Relaxed point defects in Zr6Pd16Si7 (Fm-3m)

Each is one defect in a periodic cell, named by the atoms that it adds and removes. Nearby atoms may have rearranged, and its site needn't be the most stable one. Unless it was free, the lattice is the bulk crystal's, which may come from another functional.

One interstitial Pd atom (Pd33Si14Zr12), relaxed in r2SCAN with the lattice free:
59
Lattice="-6.1043 0 6.1043 6.1043 0 6.1043 0 12.2458 0" pbc="T T T"
Pd -1.414 4.799 1.442
Pd -1.379 7.595 1.407
Pd -1.94 2.045 1.968
Pd -1.984 10.255 2.012
Zr 0.035 12.206 2.636
Si -3.018 0.041 3.045
Si -3.018 6.155 3.045
Si 0.035 9.177 3.03
Si 0.035 3.08 3.07
Zr 0.035 6.143 3.604
Pd -4.095 2.045 4.123
Pd -1.959 4.137 4.104
Pd 2.028 4.137 4.104
Pd -1.958 8.132 4.105
Pd 2.027 8.132 4.105
Pd -4.051 10.255 4.078
Pd -4.621 4.799 4.649
Pd -1.39 1.435 4.672
Pd 1.46 1.435 4.672
Pd -4.656 7.595 4.683
Pd -1.373 10.803 4.69
Pd 1.442 10.803 4.69
Si 0.035 0.024 6.097
Pd -6.07 0.421 6.097
Zr -6.07 2.979 6.097
Si -2.992 3.08 6.097
Si 3.062 3.08 6.097
Zr 0.035 3.624 6.097
Zr -2.458 6.143 6.097
Zr 2.528 6.143 6.097
Si -6.07 6.176 6.097
Zr 0.035 8.631 6.097
Si -3.033 9.177 6.097
Si 3.102 9.177 6.097
Zr -6.07 9.732 6.097
Zr -3.427 12.206 6.097
Zr 3.496 12.206 6.097
Pd -1.39 1.435 7.522
Pd 1.46 1.435 7.522
Pd -4.621 4.799 7.546
Pd -4.656 7.595 7.511
Pd -1.373 10.803 7.505
Pd 1.442 10.803 7.505
Pd -4.095 2.045 8.072
Pd -1.959 4.137 8.091
Pd 2.028 4.137 8.091
Pd -1.958 8.132 8.09
Pd 2.027 8.132 8.09
Pd -4.051 10.255 8.116
Zr 0.035 6.143 8.59
Si -3.018 0.041 9.149
Si 0.035 3.08 9.124
Si -3.018 6.155 9.149
Si 0.035 9.177 9.165
Zr 0.035 12.206 9.559
Pd -1.94 2.045 10.227
Pd -1.984 10.255 10.183
Pd -1.414 4.799 10.753
Pd -1.379 7.595 10.788
